Relaxed structures: Mn in Ni

A learned potential found and relaxed each structure, and DFT relaxed its atoms further wherever its forces called for that.

A periodic bicrystal of Ni with high-angle grain boundaries, with one Mn atom (MnNi87), relaxed in r2SCAN:
88
Lattice="6.9568 0 0 0 7.7779 0 -0.029 1.4908 17.7698" pbc="T T T"
Ni 3.491 0.518 0.003
Ni 3.49 5.936 0.848
Ni 1.75 2.05 0.852
Ni 5.23 2.05 0.852
Ni 0.012 5.938 0.852
Ni 0.012 3.61 1.378
Ni 3.491 3.605 1.376
Ni 1.752 7.497 1.385
Ni 5.229 7.497 1.385
Ni 0.007 1.225 2.478
Ni 3.486 1.226 2.478
Ni 1.748 5.114 2.475
Ni 5.223 5.114 2.475
Ni 0.003 3.578 3.554
Ni 3.481 3.579 3.554
Ni 1.742 7.465 3.56
Ni 5.22 7.464 3.561
Ni 1.742 2.015 4.12
Ni 5.221 2.015 4.12
Ni 0.003 5.903 4.122
Ni 3.481 5.902 4.125
Ni 0.002 0.475 4.955
Ni 3.48 0.475 4.955
Ni 1.741 4.364 4.953
Ni 5.22 4.365 4.953
Ni 0.001 2.776 5.768
Ni 3.479 2.776 5.766
Ni 1.741 6.662 5.773
Ni 5.218 6.662 5.773
Ni 1.74 1.232 6.506
Ni 5.218 1.232 6.506
Ni 0 5.12 6.51
Ni 3.479 5.119 6.512
Ni 1.74 3.568 7.28
Ni 5.216 3.568 7.28
Ni 0 7.455 7.28
Ni 3.478 7.454 7.282
Ni -0.001 2.005 8.075
Ni 3.477 2.007 8.07
Ni 1.74 5.891 8.086
Ni 5.214 5.891 8.086
Ni -0.002 4.338 8.848
Ni 1.74 8.23 8.841
Ni 5.213 8.23 8.841
Ni 3.477 4.336 8.86
Ni 1.737 2.794 9.592
Ni 5.215 2.794 9.592
Ni -0.002 6.674 9.585
Ni 3.476 6.687 9.605
Ni -0.003 1.207 10.388
Ni 3.475 1.226 10.397
Ni 1.737 5.088 10.416
Ni 5.213 5.088 10.416
Ni -0.004 3.576 11.228
Ni 1.714 7.437 11.195
Ni 5.235 7.437 11.195
Ni 3.474 3.531 11.263
Ni 1.688 2.009 11.816
Ni 5.26 2.009 11.816
Ni -0.004 5.886 11.822
Ni 3.475 5.856 11.815
Ni 1.722 4.351 12.909
Ni 5.218 4.351 12.909
Ni -0.009 8.229 12.91
Mn 3.47 8.253 12.909
Ni 1.68 1.994 14.018
Ni 5.251 1.994 14.018
Ni 3.465 5.844 14.015
Ni -0.013 5.871 14.01
Ni 3.466 3.513 14.536
Ni -0.013 3.558 14.57
Ni 1.705 7.417 14.604
Ni 5.226 7.417 14.605
Ni 1.726 5.07 15.408
Ni 5.203 5.07 15.408
Ni -0.014 8.967 15.437
Ni 3.464 8.985 15.428
Ni 1.725 2.773 16.246
Ni 5.202 2.773 16.246
Ni 3.464 6.665 16.231
Ni -0.015 6.654 16.253
Ni -0.015 4.304 16.935
Ni 3.463 4.304 16.922
Ni 1.727 8.196 16.943
Ni 5.199 8.196 16.943
Ni -0.016 2.003 17.767
Ni 1.725 5.889 17.755
Ni 5.199 5.889 17.755

A periodic bicrystal of Ni with high-angle grain boundaries, with one Mn atom (MnNi87), relaxed in r2SCAN:
88
Lattice="6.9568 0 0 0 7.7779 0 -0.029 1.4908 17.7698" pbc="T T T"
Ni 0.013 0.47 0.003
Ni 1.752 2.007 0.833
Ni 5.228 2.007 0.833
Ni 0.012 5.898 0.848
Ni 3.49 5.894 0.852
Ni 0.012 3.561 1.379
Ni 3.491 3.557 1.378
Ni 1.757 7.458 1.383
Ni 5.225 7.458 1.383
Ni 0.007 1.214 2.476
Ni 3.486 1.215 2.475
Ni 1.745 5.099 2.479
Ni 5.227 5.099 2.479
Ni 0.003 3.59 3.56
Ni 3.481 3.59 3.558
Ni 1.741 7.48 3.561
Ni 5.221 7.48 3.561
Ni 1.743 2.027 4.126
Ni 5.22 2.027 4.126
Ni 0.003 5.915 4.123
Ni 3.481 5.916 4.123
Ni 0.002 0.493 4.96
Ni 3.48 0.492 4.961
Ni 1.741 4.381 4.96
Ni 5.219 4.381 4.96
Ni 0.001 2.796 5.778
Ni 3.479 2.796 5.776
Ni 1.74 6.686 5.774
Ni 5.219 6.686 5.774
Ni 1.739 1.256 6.519
Ni 5.218 1.256 6.519
Ni 0 5.145 6.516
Ni 3.479 5.145 6.516
Ni 1.74 3.593 7.291
Ni 5.216 3.593 7.291
Ni 0 7.485 7.289
Ni 3.478 7.484 7.29
Ni -0.001 2.033 8.098
Ni 3.477 2.033 8.094
Ni 1.738 5.925 8.087
Ni 5.216 5.925 8.087
Ni -0.002 4.375 8.855
Ni 3.477 4.374 8.861
Ni 1.738 8.264 8.866
Ni 5.215 8.264 8.866
Ni 1.741 2.83 9.61
Ni 5.211 2.83 9.61
Ni -0.002 6.728 9.6
Ni 3.476 6.723 9.605
Ni -0.003 1.245 10.438
Ni 3.475 1.254 10.431
Ni 1.737 5.141 10.411
Ni 5.213 5.141 10.411
Ni -0.004 3.594 11.212
Ni 3.474 3.604 11.266
Ni 1.748 7.492 11.253
Ni 5.2 7.492 11.253
Ni 1.742 2.057 11.849
Ni 5.207 2.057 11.849
Ni -0.004 5.949 11.812
Ni 3.475 5.918 11.828
Ni 1.641 4.428 12.85
Ni 5.299 4.427 12.848
Ni -0.009 8.194 12.897
Ni 3.47 8.281 12.921
Ni 1.63 1.869 14.024
Ni 5.302 1.867 14.024
Ni -0.013 5.842 14.017
Ni 3.465 5.901 14.002
Mn 3.467 3.446 14.301
Ni -0.013 3.511 14.545
Ni 1.713 7.374 14.567
Ni 5.218 7.373 14.567
Ni 1.73 5.039 15.4
Ni 5.199 5.039 15.4
Ni 3.465 8.897 15.4
Ni -0.014 8.901 15.473
Ni 1.72 2.72 16.231
Ni 5.207 2.72 16.231
Ni 3.464 6.598 16.247
Ni -0.015 6.609 16.251
Ni -0.015 4.259 16.923
Ni 3.463 4.253 16.911
Ni 1.735 8.141 16.94
Ni 5.191 8.141 16.94
Ni 3.462 1.96 17.746
Ni 1.723 5.84 17.761
Ni 5.201 5.84 17.761

A periodic bicrystal of Ni with high-angle grain boundaries, with one Mn atom (MnNi87), relaxed in r2SCAN:
88
Lattice="6.9568 0 0 0 7.7779 0 -0.029 1.4908 17.7698" pbc="T T T"
Ni 1.752 4.405 0.012
Ni 5.23 4.402 -0.001
Ni 1.751 2.047 0.839
Ni 5.229 2.038 0.858
Ni 0.01 5.932 0.856
Ni 3.491 5.932 0.856
Ni 0.01 3.601 1.385
Ni 3.492 3.601 1.385
Ni 1.751 7.492 1.373
Ni 5.23 7.491 1.387
Ni 0.011 1.223 2.477
Ni 3.482 1.223 2.477
Ni 1.746 5.114 2.49
Ni 5.225 5.11 2.483
Ni 0.004 3.576 3.562
Ni 3.48 3.576 3.562
Ni 1.742 7.463 3.554
Ni 5.22 7.465 3.562
Ni 1.742 2.012 4.128
Ni 5.221 2.013 4.126
Ni 0.002 5.902 4.129
Ni 3.482 5.902 4.129
Ni 0.003 0.474 4.959
Ni 3.479 0.474 4.959
Ni 1.741 4.363 4.962
Ni 5.219 4.362 4.961
Ni 0.001 2.774 5.777
Ni 3.48 2.774 5.777
Ni 1.74 6.665 5.774
Ni 5.219 6.664 5.776
Ni 1.74 1.23 6.517
Ni 5.218 1.23 6.516
Ni 0.001 5.119 6.517
Ni 3.479 5.119 6.517
Ni 1.739 3.565 7.288
Ni 5.217 3.566 7.288
Ni 0 7.455 7.288
Ni 3.478 7.455 7.288
Ni -0.001 2.001 8.09
Ni 3.478 2.002 8.09
Ni 1.738 5.893 8.086
Ni 5.217 5.892 8.088
Ni -0.002 4.338 8.858
Ni 3.477 4.338 8.858
Ni 1.738 8.227 8.861
Ni 5.216 8.227 8.859
Ni 1.737 2.792 9.603
Ni 5.215 2.794 9.601
Ni -0.002 6.685 9.601
Ni 3.477 6.685 9.601
Ni -0.004 1.206 10.419
Ni 3.476 1.206 10.419
Ni 1.736 5.096 10.406
Ni 5.215 5.098 10.416
Ni -0.006 3.554 11.245
Ni 3.476 3.554 11.245
Ni 1.735 7.448 11.254
Ni 5.214 7.443 11.251
Ni 1.736 1.991 11.824
Ni 5.214 1.995 11.818
Ni 0.006 5.877 11.812
Ni 3.465 5.877 11.811
Ni 1.732 4.348 12.864
Ni 5.209 4.357 12.882
Ni -0.013 8.252 12.902
Ni 3.474 8.251 12.902
Ni 1.726 2.019 14.006
Ni 5.204 1.964 13.999
Ni 3.514 5.901 13.987
Ni 6.894 5.901 13.987
Ni 3.5 3.533 14.519
Ni 6.909 3.533 14.519
Ni 1.727 7.457 14.511
Ni 5.205 7.448 14.568
Mn 1.725 5.069 15.381
Ni 5.204 5.078 15.412
Ni -0.009 8.97 15.401
Ni 3.46 8.97 15.401
Ni 5.203 2.761 16.227
Ni 3.482 6.672 16.244
Ni 6.923 6.672 16.244
Ni 1.724 2.745 16.252
Ni 3.488 4.289 16.944
Ni 6.916 4.289 16.944
Ni 1.724 8.173 16.921
Ni 5.202 8.206 16.936
Ni -0.019 1.989 17.755
Ni 3.465 1.989 17.756

A periodic bicrystal of Ni with high-angle grain boundaries, with one Mn atom (MnNi95), relaxed in r2SCAN:
96
Lattice="7.3788 0 0 0 7.3788 0 0 0 19.0574" pbc="T T T"
Ni 0.616 0.813 0.343
Ni 3.078 0.808 0.352
Ni 5.533 0.808 0.352
Ni 1.844 2.894 0.893
Ni 4.305 2.896 0.896
Ni 6.767 2.894 0.893
Ni 0.616 4.931 1.499
Ni 3.074 4.926 1.496
Ni 5.537 4.926 1.496
Ni 1.845 6.961 2.094
Ni 4.305 6.96 2.092
Ni 6.766 6.961 2.094
Ni 0.616 1.659 2.604
Ni 3.075 1.66 2.607
Ni 5.536 1.66 2.607
Ni 1.846 3.714 3.225
Ni 4.305 3.716 3.225
Ni 6.765 3.714 3.225
Ni 0.616 5.714 3.867
Ni 3.076 5.715 3.869
Ni 5.535 5.715 3.869
Ni 1.846 0.46 4.362
Ni 4.305 0.459 4.363
Ni 6.765 0.46 4.362
Ni 0.616 2.448 4.856
Ni 3.076 2.448 4.856
Ni 5.535 2.448 4.856
Ni 1.847 6.151 5.908
Ni 4.305 6.152 5.909
Ni 6.764 6.151 5.908
Ni 0.616 4.16 6.388
Ni 3.076 4.16 6.388
Ni 5.535 4.16 6.388
Ni 1.846 2.049 6.898
Ni 4.305 2.047 6.902
Ni 6.765 2.049 6.898
Ni 0.616 0.049 7.532
Ni 3.076 0.048 7.538
Ni 5.535 0.048 7.538
Ni 1.846 5.364 8.15
Ni 6.765 5.364 8.15
Ni 4.305 5.364 8.151
Ni 0.616 3.293 8.669
Ni 3.076 3.292 8.669
Ni 5.535 3.292 8.669
Ni 1.847 1.269 9.267
Ni 4.305 1.268 9.278
Ni 6.764 1.269 9.267
Ni 0.616 6.609 9.848
Ni 3.077 6.606 9.858
Ni 5.533 6.606 9.858
Ni 1.847 4.52 10.413
Ni 4.305 4.519 10.414
Ni 6.764 4.52 10.413
Ni 0.616 2.495 11.017
Ni 3.074 2.497 11.024
Ni 5.537 2.497 11.024
Ni 1.849 0.468 11.586
Ni 4.305 0.464 11.614
Ni 6.762 0.468 11.586
Ni 0.616 5.767 12.091
Ni 3.079 5.753 12.116
Ni 5.532 5.753 12.116
Ni 1.836 3.713 12.767
Ni 4.305 3.711 12.756
Ni 6.775 3.713 12.767
Ni 0.616 1.686 13.391
Ni 3.076 1.717 13.408
Ni 5.535 1.717 13.408
Ni 1.864 6.983 13.814
Ni 6.747 6.983 13.814
Ni 4.305 6.96 13.869
Ni 3.069 4.982 14.392
Ni 5.542 4.982 14.392
Ni 0.616 5.093 14.362
Ni 1.876 1.168 15.446
Ni 6.735 1.168 15.446
Ni 4.305 1.228 15.454
Mn 0.616 3.224 15.723
Ni 3.103 3.238 15.913
Ni 5.508 3.238 15.913
Ni 1.854 5.386 16.438
Ni 4.305 5.361 16.437
Ni 6.757 5.386 16.438
Ni 0.616 7.368 17.097
Ni 3.084 7.359 17.107
Ni 5.527 7.359 17.107
Ni 1.85 2.047 17.684
Ni 4.305 2.043 17.694
Ni 6.761 2.047 17.684
Ni 0.616 4.123 18.2
Ni 3.071 4.118 18.198
Ni 5.54 4.118 18.198
Ni 1.845 6.147 18.82
Ni 4.305 6.139 18.821
Ni 6.766 6.147 18.82

A periodic bicrystal of Ni with high-angle grain boundaries, with one Mn atom (MnNi95), relaxed in r2SCAN:
96
Lattice="7.3788 0 0 0 7.3788 0 0 0 19.0574" pbc="T T T"
Ni 0.616 0.833 0.328
Ni 3.076 0.833 0.328
Ni 5.535 0.833 0.333
Ni 1.846 2.92 0.881
Ni 4.307 2.92 0.881
Ni 6.764 2.92 0.881
Ni 0.617 4.962 1.471
Ni 3.075 4.962 1.471
Ni 5.535 4.964 1.47
Ni 1.846 6.984 2.073
Ni 4.304 6.988 2.084
Ni 6.766 6.988 2.084
Ni 0.615 1.682 2.585
Ni 3.077 1.682 2.585
Ni 5.535 1.682 2.595
Ni 1.846 3.752 3.194
Ni 4.312 3.761 3.189
Ni 6.758 3.761 3.189
Ni 0.619 5.747 3.864
Ni 3.072 5.747 3.864
Ni 5.535 5.752 3.856
Ni 1.846 0.497 4.341
Ni 4.303 0.487 4.371
Ni 6.767 0.487 4.371
Ni 0.591 2.508 4.805
Ni 3.101 2.508 4.805
Ni 5.535 2.49 4.832
Ni 1.846 6.187 5.917
Ni 4.311 6.153 5.909
Ni 6.76 6.153 5.909
Ni 5.535 4.148 6.402
Ni 0.611 4.174 6.384
Ni 3.081 4.174 6.384
Mn 1.846 1.937 6.833
Ni 4.326 2.013 6.879
Ni 6.744 2.013 6.879
Ni 5.535 0.015 7.557
Ni 0.587 7.351 7.596
Ni 3.104 7.351 7.596
Ni 1.846 5.319 8.164
Ni 4.314 5.32 8.166
Ni 6.757 5.32 8.166
Ni 0.609 3.264 8.683
Ni 3.082 3.264 8.683
Ni 5.535 3.259 8.679
Ni 1.846 1.224 9.305
Ni 4.303 1.237 9.279
Ni 6.768 1.237 9.279
Ni 0.616 6.565 9.887
Ni 3.076 6.565 9.887
Ni 5.535 6.578 9.873
Ni 1.846 4.489 10.431
Ni 4.309 4.494 10.436
Ni 6.761 4.494 10.436
Ni 0.616 2.459 11.024
Ni 3.076 2.459 11.024
Ni 5.535 2.457 11.021
Ni 1.846 0.425 11.631
Ni 4.305 0.429 11.62
Ni 6.765 0.429 11.62
Ni 0.616 5.733 12.143
Ni 3.075 5.733 12.143
Ni 5.535 5.736 12.137
Ni 1.846 3.676 12.757
Ni 4.306 3.676 12.757
Ni 6.765 3.676 12.757
Ni 0.615 1.676 13.389
Ni 3.076 1.676 13.389
Ni 5.535 1.674 13.387
Ni 1.846 6.942 13.904
Ni 4.305 6.944 13.9
Ni 6.766 6.944 13.9
Ni 0.616 4.952 14.384
Ni 3.076 4.952 14.384
Ni 5.535 4.956 14.381
Ni 1.846 1.28 15.431
Ni 4.307 1.28 15.43
Ni 6.764 1.28 15.43
Ni 0.616 3.267 15.927
Ni 3.076 3.267 15.927
Ni 5.535 3.269 15.925
Ni 1.846 5.39 16.419
Ni 4.306 5.39 16.419
Ni 6.765 5.39 16.419
Ni 0.616 0.012 17.058
Ni 3.076 0.012 17.058
Ni 5.535 0.012 17.061
Ni 1.846 2.069 17.68
Ni 4.306 2.069 17.68
Ni 6.764 2.069 17.68
Ni 0.616 4.147 18.194
Ni 3.076 4.147 18.194
Ni 5.535 4.148 18.193
Ni 1.846 6.178 18.789
Ni 4.306 6.179 18.791
Ni 6.765 6.179 18.791

A periodic bicrystal of Ni with high-angle grain boundaries, with one Mn atom (MnNi99), relaxed in r2SCAN:
100
Lattice="7.3788 -2.4596 0 2.4596 7.3788 0 0 0 17.9104" pbc="T T T"
Ni 7.381 -2.443 0.025
Ni 2.447 0.025 0.029
Ni 4.934 0.023 0.026
Ni 7.373 0.002 0.029
Ni 2.468 2.465 0.026
Ni 4.922 2.477 0.021
Ni 7.375 2.489 0.026
Ni 4.91 4.93 0.026
Ni 7.397 4.928 0.029
Ni 2.471 4.951 0.029
Ni 3.692 -1.213 1.716
Ni 8.611 1.247 1.716
Ni 6.163 -1.23 1.779
Ni 1.216 1.235 1.779
Ni 3.708 1.258 1.777
Ni 6.14 1.263 1.777
Ni 3.703 3.69 1.777
Ni 6.135 3.695 1.777
Ni 8.628 3.718 1.779
Ni 3.681 6.183 1.779
Ni 2.522 0.02 3.453
Ni 4.926 -0.041 3.453
Ni 7.378 0.077 3.453
Ni 2.404 2.472 3.453
Ni 7.44 2.481 3.453
Ni 2.466 4.876 3.453
Ni 7.322 4.933 3.453
Ni 4.918 4.994 3.453
Ni 7.381 -2.443 3.671
Ni 4.922 2.477 3.668
Ni 3.692 -1.213 5.321
Ni 8.611 1.247 5.321
Ni 7.097 -0.765 5.537
Ni 1.68 0.301 5.537
Ni 5.206 0.8 5.537
Ni 3.245 2.192 5.537
Ni 6.598 2.761 5.537
Ni 4.637 4.153 5.537
Ni 8.164 4.652 5.537
Ni 2.747 5.718 5.537
Ni 5.394 -0.972 7.211
Ni 3.452 0.49 7.211
Ni 6.908 1.007 7.211
Ni 1.473 2.004 7.211
Ni 8.371 2.949 7.211
Ni 2.936 3.946 7.211
Ni 6.391 4.463 7.211
Ni 4.449 5.925 7.211
Ni 7.381 -2.443 7.271
Ni 4.922 2.477 7.274
Ni 3.692 -1.213 8.963
Ni 7.132 -0.706 8.962
Ni 1.739 0.267 8.962
Ni 5.173 0.742 8.967
Ni 8.611 1.247 8.963
Ni 3.187 2.226 8.967
Ni 6.657 2.728 8.967
Ni 4.671 4.211 8.967
Ni 8.104 4.687 8.962
Ni 2.712 5.659 8.962
Ni 7.381 -2.443 10.656
Ni 5.4 -0.981 10.71
Ni 3.45 0.486 10.716
Ni 6.912 1.004 10.716
Ni 1.465 1.999 10.71
Ni 4.922 2.477 10.667
Ni 8.379 2.955 10.71
Ni 2.932 3.949 10.716
Ni 6.394 4.467 10.716
Ni 4.444 5.934 10.71
Ni 7.103 -0.767 12.4
Ni 1.678 0.295 12.4
Ni 5.201 0.771 12.375
Ni 3.216 2.198 12.375
Ni 6.627 2.755 12.375
Ni 4.643 4.182 12.375
Ni 8.165 4.658 12.4
Ni 2.741 5.72 12.4
Ni 3.692 -1.213 12.61
Ni 8.611 1.247 12.61
Ni 7.381 -2.443 14.277
Mn 4.922 2.477 14.269
Ni 4.925 -0.089 14.488
Ni 2.529 0.052 14.49
Ni 7.347 0.084 14.49
Ni 2.356 2.474 14.488
Ni 7.488 2.479 14.488
Ni 2.497 4.869 14.49
Ni 7.315 4.901 14.49
Ni 4.919 5.043 14.488
Ni 3.692 -1.213 16.241
Ni 6.159 -1.238 16.178
Ni 1.208 1.24 16.178
Ni 3.694 1.248 16.199
Ni 6.15 1.249 16.199
Ni 8.611 1.247 16.241
Ni 3.693 3.704 16.199
Ni 6.149 3.705 16.199
Ni 8.636 3.713 16.178
Ni 3.685 6.191 16.178

A periodic bicrystal of Ni with high-angle grain boundaries, with one Mn atom (MnNi99), relaxed in r2SCAN:
100
Lattice="7.3788 -2.4596 0 2.4596 7.3788 0 0 0 17.9104" pbc="T T T"
Ni 2.438 0.003 0.017
Ni 4.917 -0.001 0.017
Ni 7.351 -0.019 0.019
Ni 2.456 2.438 0.018
Ni 4.902 2.45 0.018
Ni 7.357 2.464 0.019
Ni 2.456 4.918 0.019
Ni 4.891 4.9 0.019
Ni 7.375 4.897 0.019
Ni 9.822 4.909 0.019
Ni 8.598 1.219 1.709
Ni 6.138 6.139 1.709
Ni 6.145 -1.254 1.775
Ni 1.2 1.211 1.77
Ni 3.691 1.233 1.773
Ni 6.122 1.239 1.767
Ni 3.685 3.665 1.775
Ni 6.118 3.671 1.769
Ni 8.611 3.694 1.774
Ni 3.663 6.158 1.767
Ni 2.503 -0.012 3.438
Ni 7.361 0.054 3.44
Ni 7.423 2.448 3.436
Ni 2.45 4.858 3.449
Ni 4.902 4.974 3.44
Ni 4.909 -0.061 3.451
Ni 2.385 2.441 3.457
Ni 7.304 4.901 3.456
Ni 7.372 -2.454 3.662
Ni 4.911 2.464 3.66
Ni 3.699 -1.199 5.317
Ni 8.616 1.259 5.314
Ni 7.116 -0.746 5.537
Ni 1.699 0.331 5.527
Ni 5.222 0.817 5.524
Ni 3.263 2.221 5.538
Ni 6.614 2.792 5.521
Ni 4.654 4.173 5.537
Ni 8.182 4.682 5.535
Ni 2.764 5.737 5.52
Ni 5.413 -0.95 7.208
Ni 3.469 0.515 7.211
Ni 6.93 1.034 7.198
Ni 1.487 2.031 7.208
Ni 8.386 2.975 7.202
Ni 2.947 3.976 7.202
Ni 6.41 4.482 7.205
Ni 4.463 5.947 7.203
Ni 0.017 0.037 7.263
Ni 4.944 2.502 7.268
Ni 3.714 -1.203 8.945
Ni 1.741 0.287 8.942
Ni 5.209 0.773 8.947
Ni 3.199 2.268 8.949
Ni 7.152 -0.681 8.96
Ni 8.623 1.276 8.963
Ni 6.679 2.759 8.963
Ni 4.688 4.238 8.96
Ni 8.13 4.709 8.963
Ni 2.725 5.679 8.961
Ni 5.448 -0.958 10.719
Ni 0.041 0.034 10.662
Ni 6.913 1.046 10.725
Ni 1.467 2.045 10.726
Ni 4.961 2.527 10.664
Ni 8.389 2.979 10.727
Ni 2.943 3.959 10.722
Ni 6.417 4.512 10.721
Ni 4.439 5.924 10.723
Mn 3.473 0.509 10.751
Ni 7.117 -0.737 12.399
Ni 1.665 0.336 12.446
Ni 3.261 2.262 12.427
Ni 6.627 2.822 12.416
Ni 4.661 4.184 12.399
Ni 8.196 4.693 12.401
Ni 2.758 5.729 12.418
Ni 5.268 0.844 12.452
Ni 3.707 -1.225 12.65
Ni 8.606 1.264 12.626
Ni 4.91 2.469 14.289
Ni 9.824 4.918 14.291
Ni 4.906 -0.068 14.499
Ni 2.504 -0.017 14.512
Ni 7.355 0.048 14.505
Ni 2.374 2.432 14.497
Ni 7.417 2.441 14.507
Ni 2.446 4.852 14.494
Ni 7.307 4.889 14.487
Ni 4.897 4.968 14.507
Ni 6.143 -1.257 16.173
Ni 1.197 1.207 16.18
Ni 3.69 1.231 16.173
Ni 6.122 1.236 16.18
Ni 8.595 1.216 16.237
Ni 3.682 3.664 16.172
Ni 6.117 3.669 16.178
Ni 8.609 3.69 16.173
Ni 6.138 6.133 16.238
Ni 3.661 6.154 16.179

A periodic bicrystal of Ni with high-angle grain boundaries, with one Mn atom (MnNi99), relaxed in r2SCAN:
100
Lattice="7.3788 -2.4596 0 2.4596 7.3788 0 0 0 17.9104" pbc="T T T"
Ni 0.062 0.039 0.022
Ni 2.508 0.049 0.025
Ni 7.424 0.038 0.018
Ni 4.987 0.056 0.022
Ni 2.525 2.487 0.023
Ni 4.978 2.506 0.021
Ni 7.422 2.516 0.022
Ni 7.441 4.948 0.021
Ni 2.532 4.974 0.024
Ni 4.966 4.955 0.02
Ni 3.741 -1.182 1.715
Ni 1.281 3.738 1.711
Ni 6.215 -1.207 1.765
Ni 1.268 1.257 1.773
Ni 3.76 1.28 1.776
Ni 6.193 1.286 1.78
Ni 3.756 3.713 1.768
Ni 6.186 3.717 1.776
Ni 8.678 3.739 1.776
Ni 3.734 6.206 1.784
Ni 7.435 0.089 3.444
Ni 2.451 2.509 3.43
Ni 4.975 5.01 3.448
Ni 7.372 4.966 3.432
Ni 4.986 -0.027 3.452
Ni 2.572 0.057 3.472
Ni 7.488 2.514 3.47
Ni 2.523 4.893 3.451
Ni 0.03 0.026 3.661
Ni 4.948 2.484 3.663
Ni 8.587 1.232 5.319
Ni 6.129 6.152 5.321
Ni 7.035 -0.78 5.508
Ni 1.632 0.269 5.534
Ni 3.195 2.159 5.532
Ni 6.554 2.727 5.535
Ni 4.578 4.138 5.51
Ni 8.115 4.619 5.533
Ni 2.686 5.706 5.55
Ni 5.146 0.785 5.551
Ni 5.347 -0.997 7.209
Ni 3.4 0.465 7.215
Ni 6.86 0.981 7.208
Ni 1.418 1.978 7.2
Ni 8.321 2.925 7.216
Ni 2.884 3.924 7.206
Ni 6.341 4.437 7.2
Ni 4.399 5.903 7.206
Ni 4.865 2.46 7.268
Ni 9.784 4.922 7.269
Ni 7.077 -0.733 8.971
Ni 1.678 0.246 8.961
Ni 5.118 0.715 8.958
Ni 8.555 1.216 8.96
Ni 3.131 2.209 8.951
Ni 6.6 2.706 8.957
Ni 4.621 4.192 8.957
Ni 8.05 4.661 8.964
Ni 2.663 5.633 8.958
Ni 6.088 6.135 8.955
Ni 4.849 2.463 10.644
Ni 5.315 -1.01 10.702
Ni 3.386 0.472 10.694
Ni 6.837 0.983 10.701
Ni 1.421 1.983 10.716
Ni 8.319 2.909 10.699
Ni 2.885 3.932 10.714
Ni 6.336 4.419 10.723
Ni 9.782 4.906 10.66
Ni 4.405 5.896 10.715
Ni 1.67 0.242 12.393
Ni 5.062 0.807 12.372
Ni 3.155 2.187 12.389
Ni 6.528 2.675 12.389
Ni 4.581 4.134 12.422
Ni 8.075 4.525 12.411
Ni 2.702 5.716 12.388
Mn 6.976 -0.787 12.518
Ni 8.6 1.271 12.62
Ni 6.155 6.131 12.616
Ni 0.065 -0.016 14.329
Ni 4.947 2.494 14.281
Ni 5.013 -0.004 14.495
Ni 2.589 0.053 14.472
Ni 2.456 2.502 14.514
Ni 7.493 2.541 14.462
Ni 2.534 4.885 14.491
Ni 4.988 5.012 14.489
Ni 7.404 4.997 14.519
Ni 7.463 0.118 14.582
Ni 3.749 -1.174 16.233
Ni 6.222 -1.203 16.195
Ni 1.287 1.248 16.188
Ni 3.762 1.282 16.175
Ni 6.188 1.31 16.18
Ni 3.764 3.712 16.18
Ni 6.193 3.73 16.17
Ni 8.682 3.739 16.181
Ni 1.298 3.754 16.25
Ni 3.748 6.195 16.176
